Relaxed structures from a DFT study of Ge on Ti's site in TiO2 (I41/amd)

They can include metastable forms and reference structures, such as a clean host or a free molecule. Learned potentials proposed many of the starting structures, and made any amorphous part.

A periodic cell (GeO108Ti53, charge +1, net moment 1 μB), relaxed in HSE06:
162
Lattice="-3.7593 7.5187 9.5863 -7.5187 3.7593 -9.5863 -13.1577 -1.8797 4.7931" pbc="T T T"
Ti -9.402 3.759 -7.186
O -7.516 3.738 -6.774
O -11.282 3.764 -6.763
O -13.163 3.74 -5.204
O -9.395 3.757 -5.212
Ti -15.04 3.748 -4.776
Ti -11.28 3.76 -4.791
Ti -7.519 3.761 -4.796
O -18.803 1.87 -4.368
O -11.266 1.882 -4.371
O -7.493 1.876 -4.377
O -3.76 1.889 -4.377
O -11.28 5.636 -4.371
O -7.516 5.639 -4.374
O -15.044 1.836 -4.34
O -15.034 3.739 -2.808
O -18.802 3.755 -2.816
O -11.284 3.757 -2.811
O -7.511 3.76 -2.815
O -11.271 7.52 -2.813
Ti -15.037 1.835 -2.37
Ti -18.793 1.882 -2.395
Ti -11.272 1.881 -2.39
Ti -7.509 1.89 -2.39
Ti -3.764 1.922 -2.385
Ti -15.041 5.6 -2.39
Ti -11.286 5.633 -2.396
Ti -7.521 5.646 -2.403
O -16.92 1.893 -1.966
O -13.157 1.858 -1.972
O -9.392 1.88 -1.972
O -5.637 1.875 -1.971
O -16.921 5.632 -1.977
O -13.161 5.641 -1.981
O -9.396 5.629 -1.979
O -18.798 1.888 -0.418
O -15.038 1.879 -0.408
O -11.275 1.879 -0.416
O -7.513 1.896 -0.413
O -3.765 1.901 -0.416
O -18.798 5.644 -0.42
O -15.04 5.63 -0.421
O -11.283 5.62 -0.423
O -7.519 5.674 -0.419
O -11.289 9.418 -0.426
Ti -16.925 1.895 0.001
Ti -13.156 1.879 0.002
Ti -9.398 1.879 0.002
Ti -5.64 1.883 0.024
Ti -1.88 1.879 0.003
Ti -20.677 5.641 -0.006
Ti -16.92 5.645 -0.002
Ti -13.157 5.636 -0.003
Ti -9.394 5.635 -0.017
Ti -13.158 9.406 0.001
O -13.174 -0.003 0.418
O -9.399 -0.001 0.421
O -5.639 0.013 0.423
O -1.894 0.002 0.42
O -16.919 3.766 0.428
O -13.158 3.756 0.42
O -9.401 3.764 0.426
O -16.92 7.525 0.421
O -13.165 7.519 0.417
O -9.487 7.518 0.387
O -5.64 3.798 0.451
O -16.929 1.888 1.986
O -13.147 1.878 1.981
O -9.4 1.879 1.981
O -5.639 1.891 1.983
O -1.881 1.878 1.981
O -20.686 5.642 1.972
O -16.915 5.648 1.982
O -13.167 5.641 1.973
O -9.336 5.654 1.981
O -5.683 5.681 2.031
O -16.925 9.405 1.975
O -13.17 9.399 1.973
O -9.338 9.382 1.98
Ti -9.537 7.516 2.344
Ti -13.161 0.003 2.399
Ti -9.396 -0.006 2.402
Ti -5.644 0.016 2.407
Ti -16.903 3.782 2.403
Ti -13.149 3.761 2.393
Ti -9.389 3.75 2.397
Ti -5.64 3.796 2.42
Ti -20.692 7.517 2.388
Ti -16.931 7.531 2.397
Ti -13.215 7.518 2.382
O -7.476 7.517 2.575
O -15.044 0.006 2.819
O -11.28 -0.011 2.817
O -7.521 0.001 2.826
O -7.52 3.745 2.827
O -18.797 3.782 2.831
O -15.033 3.76 2.812
O -11.27 3.784 2.81
O -3.761 3.777 2.819
O -22.561 7.538 2.81
O -18.8 7.507 2.829
O -15.043 7.524 2.816
O -11.305 7.521 2.8
O -9.342 7.519 4.297
O -13.16 -0.009 4.373
O -9.398 -0.025 4.38
O -16.908 3.747 4.373
O -9.398 3.743 4.376
O -5.641 3.749 4.385
O -13.15 3.759 4.369
O -20.681 7.478 4.371
O -16.912 7.536 4.374
O -13.147 7.519 4.375
Ti -11.281 -0.003 4.791
Ti -15.032 3.75 4.791
Ti -7.524 3.744 4.796
Ti -18.796 3.758 4.78
Ti -11.276 3.757 4.79
Ti -3.757 3.758 4.797
Ti -22.555 7.523 4.777
Ti -18.799 7.517 4.784
Ti -15.04 7.528 4.809
Ti -11.285 7.522 4.809
Ti -7.515 7.522 4.877
O -15.029 1.876 5.214
O -11.276 1.874 5.21
O -7.522 1.858 5.218
O -15.035 5.638 5.209
O -11.252 5.644 5.206
O -7.52 5.626 5.205
O -3.78 5.641 5.21
O -18.707 5.638 5.282
O -7.508 7.518 6.746
O -7.53 3.747 6.775
O -15.022 3.756 6.765
O -11.283 3.761 6.766
O -18.841 7.472 6.824
O -15.025 7.521 6.765
O -11.276 7.52 6.757
Ti -15.038 1.877 7.191
Ti -11.28 1.875 7.187
Ge -18.683 5.635 7.159
Ti -15.025 5.632 7.167
Ti -11.273 5.631 7.187
Ti -7.525 5.59 7.193
Ti -3.778 5.634 7.187
O -13.158 1.877 7.609
O -16.907 5.638 7.583
O -13.157 5.643 7.611
O -9.401 5.646 7.607
O -5.649 5.63 7.603
O -18.839 5.639 9.038
O -15.039 1.879 9.167
O -15.06 5.639 9.158
O -11.28 5.643 9.166
O -7.525 5.638 9.161
Ti -16.902 5.641 9.591
Ti -13.153 5.643 9.582
Ti -9.398 5.646 9.593
O -13.164 3.763 10.002
O -16.946 5.639 11.548
O -13.15 5.637 11.562

A periodic cell (GeO108Ti53), relaxed in HSE06:
162
Lattice="-3.7593 7.5187 9.5863 -7.5187 3.7593 -9.5863 -13.1577 -1.8797 4.7931" pbc="T T T"
Ti -9.399 3.76 -7.187
O -11.281 3.762 -6.765
O -7.52 3.762 -6.768
O -13.164 3.747 -5.206
O -9.398 3.756 -5.21
Ti -15.042 3.755 -4.773
Ti -11.281 3.758 -4.793
Ti -7.52 3.762 -4.791
O -18.798 1.881 -4.374
O -11.274 1.88 -4.375
O -7.504 1.878 -4.375
O -3.756 1.883 -4.369
O -11.281 5.637 -4.372
O -7.516 5.64 -4.372
O -15.039 1.846 -4.347
O -15.039 3.749 -2.814
O -18.801 3.76 -2.817
O -11.278 3.757 -2.815
O -7.511 3.761 -2.815
O -11.277 7.517 -2.813
Ti -15.037 1.832 -2.375
Ti -18.797 1.879 -2.396
Ti -11.273 1.876 -2.394
Ti -7.509 1.875 -2.396
Ti -3.764 1.884 -2.395
Ti -15.039 5.617 -2.395
Ti -11.279 5.633 -2.396
Ti -7.522 5.641 -2.396
O -16.922 1.883 -1.969
O -13.154 1.881 -1.969
O -9.393 1.879 -1.975
O -5.636 1.876 -1.971
O -16.919 5.637 -1.976
O -13.159 5.638 -1.977
O -9.398 5.636 -1.979
O -18.799 1.88 -0.418
O -15.038 1.876 -0.409
O -11.274 1.878 -0.418
O -7.513 1.885 -0.415
O -3.764 1.888 -0.412
O -18.798 5.643 -0.419
O -15.038 5.635 -0.419
O -11.279 5.635 -0.42
O -7.52 5.641 -0.419
O -11.281 9.401 -0.422
Ti -16.923 1.885 0.004
Ti -13.154 1.881 0.001
Ti -9.395 1.876 0.001
Ti -5.639 1.88 0.023
Ti -1.883 1.881 0.001
Ti -20.678 5.642 0
Ti -16.92 5.642 0.001
Ti -13.16 5.641 0.001
Ti -9.4 5.634 0
Ti -5.641 5.638 0.003
Ti -13.162 9.401 0
Ti -9.404 9.404 -0.003
O -13.16 0.001 0.42
O -9.405 -0.007 0.416
O -5.641 0.007 0.422
O -1.885 0 0.42
O -16.92 3.762 0.423
O -13.155 3.759 0.422
O -9.396 3.755 0.419
O -5.639 3.79 0.446
O -16.918 7.522 0.419
O -13.154 7.519 0.42
O -9.396 7.518 0.411
O -16.93 1.885 1.983
O -13.155 1.879 1.981
O -9.397 1.874 1.976
O -5.644 1.886 1.981
O -1.881 1.88 1.978
O -20.685 5.643 1.974
O -16.91 5.644 1.976
O -13.157 5.64 1.978
O -9.401 5.634 1.971
O -5.641 5.663 2.022
O -16.924 9.4 1.976
O -13.157 9.4 1.977
O -9.402 9.402 1.97
Ti -13.16 0.003 2.397
Ti -9.394 -0.01 2.397
Ti -5.646 0.013 2.403
Ti -16.912 3.766 2.401
Ti -13.152 3.76 2.397
Ti -9.395 3.754 2.395
Ti -5.641 3.802 2.417
Ti -20.682 7.523 2.396
Ti -16.907 7.526 2.4
Ti -13.137 7.52 2.396
Ti -9.351 7.517 2.376
O -15.042 0.008 2.821
O -11.28 -0.008 2.816
O -7.521 -0.004 2.822
O -18.797 3.788 2.831
O -15.037 3.758 2.815
O -11.276 3.759 2.816
O -7.523 3.757 2.823
O -3.758 3.758 2.823
O -22.562 7.531 2.811
O -18.797 7.501 2.829
O -15.032 7.525 2.817
O -11.269 7.521 2.815
O -7.495 7.519 2.772
O -9.365 7.52 4.349
O -13.159 -0.004 4.373
O -9.397 -0.015 4.377
O -16.915 3.764 4.375
O -13.156 3.762 4.373
O -9.399 3.754 4.376
O -5.641 3.759 4.384
O -20.68 7.514 4.37
O -16.915 7.516 4.374
O -13.146 7.52 4.375
Ti -11.281 0 4.793
Ti -15.036 3.757 4.793
Ti -11.277 3.762 4.795
Ti -7.525 3.758 4.8
Ti -3.757 3.758 4.795
Ti -18.8 7.519 4.791
Ti -15.037 7.524 4.787
Ti -11.274 7.522 4.775
Ti -7.521 7.522 4.796
O -15.035 1.879 5.212
O -11.276 1.879 5.212
O -7.521 1.868 5.213
O -15.038 5.641 5.204
O -11.266 5.645 5.208
O -7.517 5.636 5.214
O -3.765 5.637 5.213
O -18.797 5.639 5.305
O -15.037 3.757 6.764
O -11.281 3.762 6.767
O -7.526 3.754 6.77
O -18.799 7.494 6.816
O -15.036 7.522 6.765
O -11.275 7.521 6.766
O -7.502 7.518 6.758
Ti -15.038 1.88 7.19
Ti -11.279 1.88 7.188
Ge -18.797 5.639 7.19
Ti -15.081 5.64 7.171
Ti -11.291 5.646 7.185
Ti -7.526 5.628 7.188
Ti -3.767 5.633 7.187
O -13.158 1.881 7.609
O -16.942 5.64 7.565
O -13.164 5.642 7.607
O -9.401 5.646 7.611
O -5.644 5.631 7.611
O -18.798 5.639 9.075
O -15.069 5.638 9.142
O -15.037 1.877 9.169
O -11.285 5.641 9.166
O -7.523 5.639 9.169
Ti -16.917 5.64 9.585
Ti -13.159 5.638 9.564
Ti -9.399 5.64 9.587
O -13.167 3.764 10
O -16.946 5.639 11.549
O -13.155 5.636 11.559

A periodic cell (GeO108Ti53, charge +1, net moment 1 μB), relaxed in DD-r2SCAN (16.6% exact exchange):
162
Lattice="-3.7584 7.5168 9.5413 -7.5168 3.7584 -9.5413 -13.1544 -1.8792 4.7706" pbc="T T T"
Ti -9.399 3.759 -7.152
O -7.513 3.736 -6.75
O -11.279 3.764 -6.738
O -13.16 3.738 -5.173
O -9.392 3.757 -5.181
Ti -15.036 3.745 -4.753
Ti -11.276 3.758 -4.769
Ti -7.516 3.76 -4.774
O -18.797 1.87 -4.355
O -11.262 1.881 -4.357
O -7.49 1.876 -4.363
O -3.757 1.888 -4.364
O -11.277 5.635 -4.358
O -7.512 5.639 -4.361
O -15.042 1.834 -4.325
O -15.028 3.737 -2.787
O -18.798 3.754 -2.796
O -11.282 3.756 -2.791
O -7.507 3.76 -2.796
O -11.266 7.519 -2.793
Ti -15.033 1.832 -2.359
Ti -18.787 1.882 -2.384
Ti -11.269 1.881 -2.38
Ti -7.507 1.89 -2.379
Ti -3.763 1.922 -2.375
Ti -15.037 5.599 -2.379
Ti -11.282 5.632 -2.385
Ti -7.518 5.645 -2.392
O -16.914 1.895 -1.964
O -13.153 1.855 -1.97
O -9.389 1.88 -1.97
O -5.635 1.874 -1.968
O -16.916 5.63 -1.975
O -13.157 5.642 -1.978
O -9.393 5.627 -1.977
O -18.793 1.887 -0.41
O -15.034 1.88 -0.399
O -11.272 1.88 -0.408
O -7.51 1.896 -0.405
O -3.764 1.902 -0.407
O -18.792 5.644 -0.412
O -15.036 5.63 -0.412
O -11.279 5.618 -0.414
O -7.516 5.677 -0.41
O -11.285 9.418 -0.417
Ti -16.92 1.896 0.001
Ti -13.152 1.879 0.002
Ti -9.395 1.879 0.002
Ti -5.638 1.885 0.025
Ti -1.879 1.879 0.003
Ti -20.671 5.64 -0.007
Ti -16.915 5.646 -0.002
Ti -13.153 5.636 -0.004
Ti -9.391 5.634 -0.017
Ti -13.154 9.405 0
O -13.172 -0.003 0.409
O -9.398 0 0.411
O -5.637 0.014 0.415
O -1.894 0.003 0.411
O -16.915 3.766 0.419
O -13.155 3.756 0.41
O -9.397 3.764 0.416
O -5.64 3.799 0.443
O -16.916 7.524 0.412
O -13.16 7.518 0.407
O -9.487 7.517 0.378
O -16.926 1.888 1.983
O -13.142 1.878 1.978
O -9.398 1.879 1.978
O -5.636 1.893 1.982
O -1.88 1.878 1.979
O -20.682 5.641 1.968
O -16.909 5.648 1.979
O -13.164 5.641 1.971
O -9.327 5.653 1.978
O -5.683 5.686 2.031
O -16.921 9.404 1.973
O -13.166 9.397 1.97
O -9.33 9.38 1.977
Ti -9.532 7.515 2.332
Ti -13.158 0.004 2.387
Ti -9.393 -0.005 2.39
Ti -5.642 0.018 2.396
Ti -16.898 3.781 2.391
Ti -13.145 3.761 2.381
Ti -9.386 3.751 2.386
Ti -5.638 3.798 2.408
Ti -20.686 7.516 2.376
Ti -16.926 7.531 2.386
Ti -13.21 7.517 2.371
O -7.468 7.516 2.552
O -15.04 0.008 2.799
O -11.277 -0.012 2.796
O -7.518 0.002 2.806
O -7.517 3.743 2.807
O -18.791 3.784 2.811
O -15.028 3.759 2.791
O -11.266 3.786 2.789
O -3.76 3.778 2.798
O -22.555 7.54 2.79
O -18.795 7.504 2.809
O -15.04 7.523 2.796
O -11.301 7.52 2.779
O -9.339 7.518 4.282
O -13.157 -0.01 4.358
O -9.396 -0.025 4.365
O -16.903 3.746 4.359
O -9.395 3.742 4.362
O -5.639 3.749 4.372
O -13.146 3.759 4.355
O -20.676 7.472 4.357
O -16.908 7.536 4.361
O -13.143 7.517 4.36
Ti -11.278 -0.003 4.769
Ti -15.027 3.75 4.768
Ti -7.521 3.741 4.774
Ti -18.79 3.76 4.758
Ti -11.272 3.757 4.767
Ti -3.755 3.757 4.774
Ti -22.549 7.521 4.754
Ti -18.795 7.512 4.762
Ti -15.036 7.526 4.785
Ti -11.28 7.521 4.786
Ti -7.511 7.52 4.853
O -15.024 1.877 5.182
O -11.273 1.874 5.178
O -7.52 1.856 5.187
O -15.032 5.638 5.176
O -11.247 5.643 5.175
O -7.517 5.626 5.173
O -3.78 5.641 5.177
O -18.699 5.637 5.254
O -7.529 3.746 6.749
O -15.018 3.756 6.739
O -11.279 3.76 6.74
O -15.021 7.519 6.74
O -11.273 7.519 6.733
O -7.504 7.516 6.721
O -18.839 7.465 6.801
Ge -18.679 5.634 7.125
Ti -15.024 5.631 7.134
Ti -15.033 1.878 7.157
Ti -11.276 1.875 7.153
Ti -11.271 5.631 7.153
Ti -7.523 5.589 7.158
Ti -3.776 5.634 7.152
O -16.907 5.637 7.536
O -13.154 1.877 7.566
O -13.154 5.642 7.568
O -9.398 5.646 7.564
O -5.647 5.628 7.561
O -18.833 5.638 8.997
O -15.034 1.879 9.13
O -15.058 5.638 9.12
O -11.278 5.642 9.129
O -7.523 5.637 9.124
Ti -16.902 5.64 9.544
Ti -13.151 5.642 9.536
Ti -9.396 5.647 9.548
O -13.161 3.763 9.947
O -16.945 5.639 11.499
O -13.145 5.636 11.513

A periodic cell (GeO108Ti53), relaxed in DD-r2SCAN (16.6% exact exchange):
162
Lattice="-3.7584 7.5168 9.5413 -7.5168 3.7584 -9.5413 -13.1544 -1.8792 4.7706" pbc="T T T"
Ti -9.397 3.759 -7.153
O -11.279 3.762 -6.741
O -7.518 3.762 -6.743
O -13.161 3.745 -5.174
O -9.396 3.756 -5.179
Ti -11.279 3.757 -4.771
Ti -7.518 3.761 -4.769
Ti -15.038 3.751 -4.75
O -18.793 1.88 -4.36
O -11.27 1.879 -4.361
O -7.501 1.878 -4.362
O -3.754 1.883 -4.355
O -11.279 5.635 -4.358
O -7.514 5.639 -4.358
O -15.036 1.844 -4.332
O -15.036 3.747 -2.793
O -18.796 3.759 -2.797
O -11.276 3.756 -2.794
O -7.509 3.76 -2.795
O -11.273 7.516 -2.793
Ti -15.033 1.829 -2.364
Ti -18.792 1.878 -2.385
Ti -11.271 1.875 -2.383
Ti -7.508 1.875 -2.385
Ti -3.763 1.884 -2.383
Ti -15.036 5.615 -2.383
Ti -11.277 5.632 -2.384
Ti -7.52 5.64 -2.384
O -16.917 1.882 -1.966
O -13.151 1.88 -1.967
O -9.391 1.878 -1.973
O -5.635 1.875 -1.968
O -16.916 5.635 -1.974
O -13.156 5.636 -1.974
O -9.396 5.634 -1.977
O -18.794 1.88 -0.409
O -15.034 1.876 -0.4
O -11.272 1.878 -0.409
O -7.511 1.886 -0.406
O -3.764 1.889 -0.403
O -18.794 5.643 -0.41
O -15.035 5.634 -0.41
O -11.276 5.635 -0.412
O -7.519 5.641 -0.41
O -11.279 9.399 -0.413
Ti -16.919 1.885 0.004
Ti -13.151 1.881 0.001
Ti -9.393 1.876 0.001
Ti -5.638 1.883 0.024
Ti -1.883 1.881 0.001
Ti -20.673 5.641 0
Ti -16.916 5.642 0.001
Ti -13.157 5.64 0.001
Ti -9.399 5.633 0
Ti -5.64 5.64 0.003
Ti -13.159 9.399 0
Ti -9.402 9.402 -0.003
O -13.158 0.001 0.411
O -9.404 -0.006 0.407
O -5.64 0.008 0.414
O -1.885 0.001 0.411
O -16.917 3.762 0.414
O -13.152 3.759 0.413
O -9.395 3.754 0.41
O -5.637 3.791 0.439
O -16.915 7.521 0.41
O -13.151 7.518 0.411
O -9.394 7.517 0.401
O -16.928 1.885 1.981
O -13.151 1.879 1.978
O -9.395 1.873 1.974
O -5.642 1.887 1.979
O -1.881 1.88 1.976
O -20.682 5.642 1.971
O -16.905 5.643 1.974
O -13.154 5.639 1.975
O -9.397 5.633 1.968
O -5.64 5.667 2.023
O -16.921 9.399 1.974
O -13.153 9.398 1.975
O -9.399 9.4 1.968
Ti -13.157 0.003 2.386
Ti -9.393 -0.01 2.386
Ti -5.645 0.014 2.392
Ti -16.908 3.766 2.389
Ti -13.149 3.76 2.386
Ti -9.393 3.753 2.384
Ti -5.64 3.804 2.406
Ti -20.677 7.521 2.385
Ti -16.903 7.525 2.389
Ti -13.132 7.518 2.385
Ti -9.346 7.516 2.365
O -7.487 7.518 2.749
O -15.038 0.01 2.801
O -11.278 -0.009 2.796
O -7.52 -0.004 2.803
O -18.793 3.79 2.812
O -15.033 3.756 2.794
O -11.273 3.759 2.796
O -7.521 3.757 2.803
O -3.757 3.758 2.803
O -22.557 7.531 2.791
O -18.793 7.497 2.81
O -15.028 7.525 2.797
O -11.264 7.519 2.794
O -9.361 7.518 4.333
O -13.156 -0.004 4.36
O -9.395 -0.016 4.363
O -16.912 3.764 4.362
O -13.153 3.761 4.359
O -9.397 3.753 4.362
O -5.64 3.758 4.371
O -20.675 7.511 4.357
O -16.91 7.514 4.36
O -13.142 7.518 4.36
Ti -11.278 0 4.77
Ti -15.032 3.756 4.77
Ti -11.274 3.761 4.772
Ti -7.523 3.756 4.779
Ti -3.757 3.757 4.773
Ti -18.796 7.514 4.769
Ti -15.032 7.522 4.764
Ti -11.269 7.521 4.751
Ti -7.515 7.52 4.773
O -15.031 1.879 5.181
O -11.273 1.879 5.18
O -7.519 1.866 5.182
O -15.033 5.64 5.172
O -11.262 5.644 5.176
O -7.514 5.635 5.182
O -3.765 5.636 5.181
O -18.793 5.638 5.278
O -15.034 3.757 6.739
O -11.279 3.762 6.742
O -7.526 3.752 6.746
O -15.033 7.52 6.739
O -11.272 7.519 6.74
O -7.498 7.517 6.733
O -18.794 7.487 6.793
Ti -15.08 5.639 7.137
Ti -15.035 1.88 7.157
Ti -11.277 1.88 7.154
Ge -18.793 5.638 7.157
Ti -11.29 5.645 7.151
Ti -7.525 5.627 7.154
Ti -3.766 5.632 7.153
O -16.943 5.639 7.52
O -13.156 1.881 7.567
O -13.163 5.642 7.563
O -9.399 5.645 7.569
O -5.644 5.629 7.569
O -18.793 5.638 9.036
O -15.034 1.876 9.132
O -15.067 5.637 9.104
O -11.284 5.64 9.129
O -7.522 5.639 9.133
Ti -16.916 5.639 9.539
Ti -13.158 5.637 9.518
Ti -9.399 5.64 9.542
O -13.165 3.763 9.946
O -16.945 5.638 11.501
O -13.151 5.635 11.51

A periodic cell (GeO108Ti53, charge +1, net moment 1 μB), relaxed in r2SCAN:
162
Lattice="-3.7774 7.5549 9.5809 -7.5549 3.7774 -9.5809 -13.221 -1.8887 4.7904" pbc="T T T"
Ti -9.445 3.778 -7.183
O -11.336 3.781 -6.771
O -7.551 3.756 -6.782
O -13.226 3.756 -5.192
O -9.44 3.776 -5.199
Ti -15.112 3.765 -4.773
Ti -11.334 3.777 -4.79
Ti -7.554 3.778 -4.794
O -18.894 1.879 -4.376
O -11.317 1.89 -4.381
O -7.527 1.886 -4.386
O -3.776 1.897 -4.386
O -11.333 5.663 -4.38
O -7.55 5.667 -4.383
O -15.114 1.843 -4.345
O -18.893 3.775 -2.805
O -15.104 3.758 -2.795
O -11.342 3.774 -2.801
O -7.545 3.779 -2.805
O -11.323 7.556 -2.802
Ti -15.111 1.848 -2.367
Ti -18.88 1.896 -2.393
Ti -11.326 1.887 -2.391
Ti -7.545 1.896 -2.391
Ti -3.781 1.924 -2.386
Ti -15.113 5.631 -2.389
Ti -11.341 5.659 -2.396
Ti -7.557 5.672 -2.404
O -17 1.908 -1.976
O -13.221 1.864 -1.983
O -9.437 1.889 -1.983
O -5.664 1.883 -1.979
O -17.002 5.66 -1.987
O -13.224 5.671 -1.99
O -9.441 5.656 -1.989
O -18.887 1.898 -0.408
O -15.111 1.891 -0.396
O -11.329 1.889 -0.408
O -7.549 1.907 -0.403
O -3.783 1.909 -0.406
O -11.335 5.65 -0.411
O -18.888 5.673 -0.411
O -15.112 5.659 -0.41
O -7.555 5.698 -0.409
O -11.341 9.461 -0.414
Ti -17.006 1.903 0.005
Ti -13.219 1.89 0.002
Ti -9.444 1.888 0
Ti -5.667 1.895 0.024
Ti -1.889 1.889 0.002
Ti -20.777 5.669 -0.008
Ti -17.002 5.674 -0.002
Ti -13.221 5.666 -0.003
Ti -9.44 5.663 -0.019
Ti -13.221 9.451 0
O -13.236 -0.001 0.408
O -9.447 -0.002 0.407
O -5.667 0.013 0.412
O -1.902 0.003 0.409
O -17.001 3.786 0.417
O -13.22 3.776 0.408
O -9.447 3.782 0.414
O -5.666 3.819 0.444
O -17 7.562 0.409
O -13.223 7.556 0.405
O -9.516 7.555 0.382
O -17.014 1.897 1.995
O -13.207 1.889 1.99
O -9.446 1.885 1.988
O -5.664 1.9 1.993
O -1.891 1.888 1.99
O -20.788 5.67 1.979
O -16.993 5.676 1.99
O -13.227 5.67 1.983
O -9.375 5.676 1.993
O -13.229 9.444 1.982
O -9.377 9.432 1.992
O -17.007 9.45 1.983
O -5.719 5.71 2.05
Ti -13.224 0.004 2.397
Ti -9.44 -0.01 2.398
Ti -5.67 0.013 2.405
Ti -16.982 3.799 2.401
Ti -13.21 3.78 2.391
Ti -9.432 3.763 2.396
Ti -5.669 3.808 2.42
Ti -20.789 7.554 2.384
Ti -17.002 7.567 2.396
Ti -13.257 7.555 2.383
Ti -9.535 7.552 2.35
O -7.507 7.553 2.608
O -15.115 0.01 2.807
O -11.334 -0.013 2.804
O -7.556 0.001 2.814
O -18.887 3.807 2.819
O -15.105 3.778 2.799
O -11.322 3.805 2.797
O -7.556 3.759 2.814
O -3.78 3.8 2.805
O -18.889 7.54 2.817
O -22.669 7.577 2.798
O -15.111 7.563 2.803
O -11.342 7.558 2.787
O -9.389 7.556 4.316
O -13.223 -0.01 4.38
O -9.443 -0.029 4.387
O -16.99 3.768 4.382
O -13.213 3.778 4.376
O -9.442 3.76 4.384
O -5.668 3.765 4.394
O -20.78 7.518 4.377
O -16.992 7.57 4.382
O -13.206 7.554 4.379
Ti -11.335 -0.002 4.788
Ti -18.888 3.78 4.774
Ti -15.104 3.771 4.787
Ti -11.329 3.778 4.787
Ti -7.56 3.764 4.798
Ti -3.775 3.777 4.794
Ti -22.663 7.56 4.771
Ti -18.89 7.551 4.776
Ti -15.109 7.563 4.799
Ti -11.332 7.559 4.796
Ti -7.548 7.558 4.859
O -15.101 1.886 5.199
O -11.329 1.884 5.195
O -7.558 1.866 5.204
O -15.108 5.667 5.192
O -11.304 5.672 5.191
O -7.554 5.656 5.19
O -3.797 5.667 5.197
O -18.812 5.666 5.28
O -15.097 3.775 6.77
O -11.337 3.78 6.771
O -7.567 3.767 6.78
O -18.94 7.507 6.839
O -15.1 7.557 6.77
O -11.33 7.558 6.764
O -7.539 7.555 6.754
Ti -15.11 1.888 7.185
Ti -11.334 1.888 7.182
Ti -7.563 5.626 7.188
Ge -18.808 5.664 7.166
Ti -15.117 5.661 7.162
Ti -11.334 5.664 7.181
Ti -3.795 5.661 7.182
O -13.221 1.889 7.593
O -17.006 5.666 7.559
O -13.224 5.672 7.592
O -9.447 5.677 7.592
O -5.675 5.657 7.59
O -18.918 5.667 9.052
O -15.111 1.886 9.171
O -15.137 5.666 9.155
O -11.337 5.67 9.168
O -7.561 5.666 9.166
Ti -16.99 5.669 9.585
Ti -13.22 5.671 9.567
Ti -9.445 5.675 9.584
O -13.23 3.782 9.983
O -17.032 5.667 11.551
O -13.212 5.664 11.562
